Relaxed structures from a DFT study of the etch step CF4(g) → CF3 (on 1 O) + F (on 1 Hf) (CF4 breaking its C-F bond) on bare monoclinic HfO2(-111)

They can include metastable forms and reference structures, such as a clean host or a free molecule. Learned potentials proposed many of the starting structures, and made any amorphous part.

A slab (CF4Hf36O72), relaxed in r2SCAN+rVV10 with the first 36 atoms held:
113
Lattice="11.8704 0 0 -4.9449 11.0328 0 0 0 25" pbc="T T F"
O 7.925 3.174 6
O 2.319 6.852 6
O -3.286 10.529 6
O 10.59 0.415 6.448
O 4.985 4.093 6.448
O -0.62 7.771 6.448
O 4.385 0.5 6.553
O -1.22 4.177 6.553
O 5.045 7.855 6.553
O 8.164 0.628 6.949
Hf 9.442 2.306 6.904
O 2.559 4.306 6.949
Hf 3.837 5.984 6.904
O -3.046 7.983 6.949
Hf -1.768 9.662 6.904
O 1.771 1.988 7.136
O 8.036 5.665 7.136
O 2.431 9.343 7.136
Hf 3.791 2.556 7.16
Hf -1.815 6.234 7.16
Hf 4.451 9.911 7.16
Hf 6.25 0.095 7.445
Hf 0.579 0.316 7.425
Hf 0.645 3.773 7.445
Hf 6.844 3.994 7.425
Hf 6.91 7.45 7.445
Hf 1.239 7.671 7.425
O 5.826 2.099 7.943
O 0.221 5.776 7.943
O 6.486 9.454 7.943
O -0.571 2.208 8.154
O 5.695 5.886 8.154
O 0.089 9.564 8.154
O 8.513 3.061 8.492
O 2.908 6.738 8.492
O -2.697 10.416 8.492
O 3.737 2.893 9.131
O -1.868 6.573 9.13
O 4.397 10.251 9.13
O 6.637 0.182 9.497
O 1.032 3.86 9.496
O 7.297 7.537 9.497
O 0.225 0.263 9.734
O 6.491 3.94 9.733
O 0.885 7.618 9.733
Hf 5.487 2.023 10.032
Hf -0.119 5.701 10.032
Hf 6.145 9.38 10.036
O 4.214 0.431 10.196
O -1.393 4.109 10.188
O 4.874 7.785 10.194
Hf -0.287 2.24 10.274
Hf 5.979 5.918 10.273
Hf 0.374 9.595 10.274
Hf 8.539 3.541 10.499
Hf 2.934 7.217 10.499
Hf -2.671 10.892 10.501
O 9.645 1.672 10.584
O 4.038 5.348 10.576
O -1.565 9.025 10.578
Hf 8.374 0.076 10.744
Hf 2.767 3.756 10.74
Hf -2.839 7.433 10.742
O 1.762 1.838 11.042
O 8.027 5.518 11.041
O 2.422 9.194 11.042
O 7.221 1.919 11.278
O 1.615 5.596 11.278
O -3.986 9.273 11.277
O 4.516 2.884 11.645
O -1.091 6.558 11.646
O 5.165 10.231 11.644
O -0.253 2.747 12.275
O 6.005 6.397 12.281
O 0.404 10.08 12.281
O 8.823 3.576 12.619
O 3.219 7.246 12.617
O -2.376 10.924 12.621
O 8.033 0.005 12.836
O 2.43 3.682 12.831
O -3.179 7.362 12.832
Hf 1.411 1.786 13.335
Hf 7.607 2.011 13.327
Hf 7.675 5.466 13.349
Hf 2.004 5.684 13.33
Hf 2.071 9.14 13.347
Hf -3.602 9.364 13.331
O 0.208 0.123 13.554
Hf 4.462 3.223 13.615
O 6.482 3.795 13.639
Hf -1.141 6.903 13.615
O 0.878 7.47 13.63
Hf 5.119 10.584 13.623
O 5.695 1.477 13.835
O 6.353 8.834 13.828
Hf -1.188 3.475 13.868
O 0.095 5.154 13.851
Hf 5.074 7.153 13.866
Hf -0.526 10.829 13.869
O 9.469 1.612 14.222
O 3.867 5.282 14.226
O -1.728 8.954 14.219
O 3.266 1.685 14.326
O -2.337 5.365 14.327
O 3.926 9.032 14.326
O 0.321 2.583 14.77
O 6.594 6.288 14.775
O 0.991 9.958 14.774
F 5.852 10.691 16.142
F -4.012 9.834 16.174
C 6.691 9.887 16.818
F 6.173 8.686 16.903
F 6.882 10.395 18.013

A slab (CF4Hf36O72), relaxed in r2SCAN+rVV10 with the first 36 atoms held:
113
Lattice="11.8704 0 0 -4.9449 11.0328 0 0 0 25" pbc="T T F"
O 7.925 3.174 6
O 2.319 6.852 6
O -3.286 10.529 6
O 10.59 0.415 6.448
O 4.985 4.093 6.448
O -0.62 7.771 6.448
O 4.385 0.5 6.553
O -1.22 4.177 6.553
O 5.045 7.855 6.553
O 8.164 0.628 6.949
Hf 9.442 2.306 6.904
O 2.559 4.306 6.949
Hf 3.837 5.984 6.904
O -3.046 7.983 6.949
Hf -1.768 9.662 6.904
O 1.771 1.988 7.136
O 8.036 5.665 7.136
O 2.431 9.343 7.136
Hf 3.791 2.556 7.16
Hf -1.815 6.234 7.16
Hf 4.451 9.911 7.16
Hf 6.25 0.095 7.445
Hf 0.579 0.316 7.425
Hf 0.645 3.773 7.445
Hf 6.844 3.994 7.425
Hf 6.91 7.45 7.445
Hf 1.239 7.671 7.425
O 5.826 2.099 7.943
O 0.221 5.776 7.943
O 6.486 9.454 7.943
O -0.571 2.208 8.154
O 5.695 5.886 8.154
O 0.089 9.564 8.154
O 8.513 3.061 8.492
O 2.908 6.738 8.492
O -2.697 10.416 8.492
O 3.736 2.894 9.133
O -1.868 6.57 9.13
O 4.398 10.25 9.13
O 6.635 0.182 9.497
O 1.033 3.859 9.498
O 7.297 7.537 9.496
O 0.226 0.263 9.734
O 6.49 3.94 9.733
O 0.885 7.617 9.734
Hf 5.482 2.026 10.037
Hf -0.118 5.7 10.032
Hf 6.146 9.378 10.032
O 4.213 0.43 10.197
O -1.391 4.108 10.195
O 4.873 7.786 10.192
Hf -0.286 2.24 10.274
Hf 5.977 5.917 10.273
Hf 0.373 9.595 10.273
Hf 8.539 3.538 10.499
Hf 2.934 7.217 10.498
Hf -2.672 10.894 10.5
O 9.644 1.67 10.578
O 4.038 5.349 10.58
O -1.568 9.025 10.576
Hf 8.371 0.078 10.74
Hf 2.771 3.752 10.749
Hf -2.838 7.433 10.74
O 1.761 1.839 11.046
O 8.027 5.516 11.041
O 2.422 9.195 11.038
O 7.223 1.918 11.275
O 1.616 5.594 11.279
O -3.991 9.272 11.277
O -1.09 6.56 11.645
O 5.175 10.237 11.645
O 4.513 2.881 11.653
O -0.26 2.723 12.281
O 6.008 6.409 12.278
O 0.399 10.073 12.281
O 8.826 3.572 12.619
O 3.216 7.254 12.617
O -2.388 10.92 12.617
O 8.032 0.004 12.829
O 2.43 3.682 12.843
O -3.178 7.358 12.83
Hf 1.409 1.784 13.347
Hf 7.607 2.007 13.325
Hf 7.676 5.462 13.338
Hf 2.001 5.688 13.328
Hf 2.069 9.141 13.346
Hf -3.602 9.361 13.329
O 0.216 0.114 13.632
Hf 4.461 3.222 13.638
O 6.479 3.794 13.606
Hf -1.144 6.9 13.615
O 0.875 7.471 13.635
Hf 5.122 10.58 13.614
O 5.697 1.472 13.832
O 0.088 5.154 13.836
O 6.357 8.831 13.841
Hf -1.189 3.473 13.87
Hf 5.074 7.153 13.865
Hf -0.53 10.828 13.869
O 9.471 1.603 14.225
O 3.863 5.298 14.224
O -1.739 8.956 14.226
O 3.263 1.67 14.321
O -2.341 5.362 14.327
O 3.928 9.041 14.325
O 0.326 2.602 14.774
O 6.588 6.271 14.77
O 0.988 9.957 14.773
F 4.904 3.255 16.188
F 6.96 3.8 16.638
C 5.722 3.87 17.08
F 5.342 5.113 17.225
F 5.618 3.224 18.225

A slab (CF4Hf36O72), relaxed in r2SCAN+rVV10 with the first 36 atoms held:
113
Lattice="11.8704 0 0 -4.9449 11.0328 0 0 0 25" pbc="T T F"
O 7.925 3.174 6
O 2.319 6.852 6
O -3.286 10.529 6
O 10.59 0.415 6.448
O 4.985 4.093 6.448
O -0.62 7.771 6.448
O 4.385 0.5 6.553
O -1.22 4.177 6.553
O 5.045 7.855 6.553
O 8.164 0.628 6.949
Hf 9.442 2.306 6.904
O 2.559 4.306 6.949
Hf 3.837 5.984 6.904
O -3.046 7.983 6.949
Hf -1.768 9.662 6.904
O 1.771 1.988 7.136
O 8.036 5.665 7.136
O 2.431 9.343 7.136
Hf 3.791 2.556 7.16
Hf -1.815 6.234 7.16
Hf 4.451 9.911 7.16
Hf 6.25 0.095 7.445
Hf 0.579 0.316 7.425
Hf 0.645 3.773 7.445
Hf 6.844 3.994 7.425
Hf 6.91 7.45 7.445
Hf 1.239 7.671 7.425
O 5.826 2.099 7.943
O 0.221 5.776 7.943
O 6.486 9.454 7.943
O -0.571 2.208 8.154
O 5.695 5.886 8.154
O 0.089 9.564 8.154
O 8.513 3.061 8.492
O 2.908 6.738 8.492
O -2.697 10.416 8.492
O 3.736 2.889 9.13
O -1.869 6.568 9.13
O 4.397 10.246 9.131
O 6.636 0.182 9.498
O 1.031 3.858 9.497
O 7.296 7.536 9.497
O 0.225 0.262 9.733
O 6.49 3.939 9.732
O 0.885 7.618 9.733
Hf 5.486 2.023 10.032
Hf -0.119 5.701 10.032
Hf 6.146 9.378 10.032
O 4.216 0.429 10.204
O -1.39 4.107 10.201
O 4.875 7.785 10.201
Hf -0.287 2.238 10.274
Hf 5.978 5.915 10.274
Hf 0.372 9.595 10.28
Hf 8.539 3.538 10.5
Hf 2.933 7.217 10.499
Hf -2.67 10.892 10.502
O 9.642 1.669 10.574
O 4.036 5.348 10.572
O -1.57 9.024 10.574
Hf 8.372 0.077 10.741
Hf 2.766 3.755 10.74
Hf -2.839 7.43 10.741
O 1.762 1.836 11.043
O 8.027 5.513 11.041
O 2.421 9.194 11.042
O 7.221 1.918 11.278
O 1.615 5.598 11.276
O -3.989 9.273 11.279
O 4.518 2.89 11.641
O -1.089 6.564 11.642
O 5.177 10.241 11.644
O -0.265 2.709 12.284
O 6 6.384 12.285
O 0.388 10.058 12.293
O 8.821 3.567 12.622
O 3.217 7.246 12.619
O -2.386 10.922 12.628
O 8.032 0 12.829
O 2.424 3.682 12.826
O -3.183 7.351 12.829
Hf 1.409 1.782 13.347
Hf 7.607 2.001 13.331
Hf 2.002 5.682 13.329
Hf 2.07 9.135 13.345
Hf -3.6 9.355 13.329
Hf 7.673 5.458 13.351
O 0.219 0.108 13.645
Hf 4.461 3.223 13.61
O 6.484 3.785 13.648
Hf -1.144 6.896 13.613
O 0.878 7.464 13.648
Hf 5.124 10.574 13.614
O 5.69 1.467 13.825
O 0.087 5.146 13.824
O 6.355 8.824 13.825
Hf -1.19 3.469 13.871
Hf 5.075 7.147 13.871
Hf -0.531 10.823 13.893
O 9.469 1.597 14.227
O 3.864 5.278 14.226
O -1.737 8.939 14.219
O 3.266 1.697 14.317
O -2.338 5.359 14.329
O 3.931 9.036 14.326
O 0.327 2.601 14.775
O 6.593 6.28 14.776
O 1.009 9.96 14.777
F -1.155 10.827 16.475
F 5.47 1.067 16.991
C 4.668 0.125 17.447
F 0.406 10.094 17.793
F 3.981 0.58 18.477
